Relaxed structures: Cr(110) on HfC(001) (rock salt structure)

The metal film is strained to fit the substrate, and the learned potential PET-MAD placed it. DFT then relaxed the substrate's upper half and the film's two nearest planes, with the rest of the film rigid.

The substrate's slab alone (36 C and 36 Hf atoms), relaxed in r2SCAN+rVV10:
72
Lattice="3.2741 6.5481 0 -13.0963 3.2741 0 0 0 26.0882" pbc="T T F"
C -4.911 1.637 5.5
C -1.637 1.637 5.5
C -11.459 4.911 5.5
C -8.185 4.911 5.5
C -4.911 4.911 5.5
C -1.637 4.911 5.5
C 1.637 4.911 5.5
C -8.185 8.185 5.5
C -4.911 8.185 5.5
Hf 0 0 5.581
Hf -9.822 3.274 5.581
Hf -6.548 3.274 5.581
Hf -3.274 3.274 5.581
Hf 0 3.274 5.581
Hf -9.822 6.548 5.581
Hf -6.548 6.548 5.581
Hf -3.274 6.548 5.581
Hf 0 6.548 5.581
C 0 0 7.819
Hf -4.911 1.637 7.819
Hf -1.637 1.637 7.819
C -9.822 3.274 7.819
C -6.548 3.274 7.819
C -3.274 3.274 7.819
C 0 3.274 7.819
Hf -11.459 4.911 7.819
Hf -8.185 4.911 7.819
Hf -4.911 4.911 7.819
Hf -1.637 4.911 7.819
Hf 1.637 4.911 7.819
C -9.822 6.548 7.819
C -6.548 6.548 7.819
C -3.274 6.548 7.819
C 0 6.548 7.819
Hf -8.185 8.185 7.819
Hf -4.911 8.185 7.819
Hf 0 0 10.106
C -4.911 1.637 10.132
C -1.637 1.637 10.132
Hf -9.822 3.274 10.105
Hf -6.548 3.274 10.105
Hf -3.274 3.274 10.106
Hf 0 3.274 10.105
C -11.459 4.911 10.132
C -8.185 4.911 10.132
C -4.911 4.911 10.132
C -1.637 4.911 10.132
C 1.637 4.911 10.132
Hf -9.822 6.548 10.105
Hf -6.548 6.548 10.105
Hf -3.274 6.548 10.106
Hf 0 6.548 10.105
C -8.185 8.185 10.132
C -4.911 8.185 10.132
C 0 0 12.437
Hf -4.911 1.637 12.357
Hf -1.637 1.637 12.357
C -9.823 3.274 12.437
C -6.548 3.274 12.437
C -3.275 3.274 12.437
C 0 3.274 12.437
Hf -11.459 4.911 12.357
Hf -8.185 4.911 12.357
Hf -4.911 4.911 12.357
Hf -1.637 4.911 12.357
Hf 1.637 4.911 12.357
C -9.823 6.548 12.437
C -6.548 6.548 12.437
C -3.274 6.548 12.437
C 0 6.548 12.437
Hf -8.185 8.185 12.357
Hf -4.911 8.185 12.357

The strained film alone (64 Cr atoms), relaxed in r2SCAN+rVV10:
64
Lattice="3.2741 6.5481 0 -13.0963 3.2741 0 0 0 26.0882" pbc="T T F"
Cr -0.405 0.426 14.657
Cr -2.656 1.45 14.657
Cr -4.907 2.473 14.657
Cr -0.814 3.291 14.657
Cr -7.158 3.496 14.657
Cr -3.065 4.314 14.657
Cr -9.409 4.519 14.657
Cr 1.027 5.133 14.657
Cr -5.316 5.338 14.657
Cr -11.66 5.542 14.657
Cr -1.223 6.156 14.657
Cr -7.567 6.361 14.657
Cr -3.474 7.179 14.657
Cr -9.818 7.384 14.657
Cr -5.725 8.202 14.657
Cr -7.976 9.226 14.657
Cr -0.61 1.859 16.749
Cr -6.953 2.064 16.749
Cr -2.861 2.882 16.749
Cr -9.204 3.087 16.749
Cr 1.232 3.701 16.749
Cr -5.112 3.905 16.749
Cr -11.455 4.11 16.749
Cr -1.019 4.724 16.749
Cr -7.363 4.928 16.749
Cr -3.27 5.747 16.749
Cr -9.614 5.952 16.749
Cr 0.822 6.565 16.749
Cr -5.521 6.77 16.749
Cr -1.429 7.589 16.749
Cr -7.772 7.793 16.749
Cr -10.023 8.816 16.749
Cr -0.405 0.427 18.842
Cr -2.656 1.45 18.843
Cr -4.907 2.473 18.842
Cr -0.815 3.291 18.842
Cr -7.158 3.496 18.843
Cr -3.066 4.314 18.843
Cr -9.409 4.519 18.842
Cr 1.027 5.133 18.843
Cr -5.317 5.338 18.842
Cr -11.66 5.542 18.843
Cr -1.224 6.156 18.842
Cr -7.567 6.361 18.843
Cr -3.475 7.179 18.843
Cr -9.818 7.384 18.842
Cr -5.726 8.202 18.842
Cr -7.977 9.226 18.843
Cr -0.61 1.859 20.925
Cr -6.954 2.064 20.925
Cr -2.861 2.882 20.925
Cr -9.205 3.087 20.925
Cr 1.232 3.701 20.925
Cr -5.112 3.905 20.925
Cr -11.455 4.11 20.925
Cr -1.019 4.724 20.925
Cr -7.363 4.928 20.925
Cr -3.27 5.747 20.925
Cr -9.614 5.951 20.925
Cr 0.822 6.565 20.925
Cr -5.521 6.77 20.925
Cr -1.429 7.589 20.925
Cr -7.772 7.793 20.925
Cr -10.023 8.816 20.925
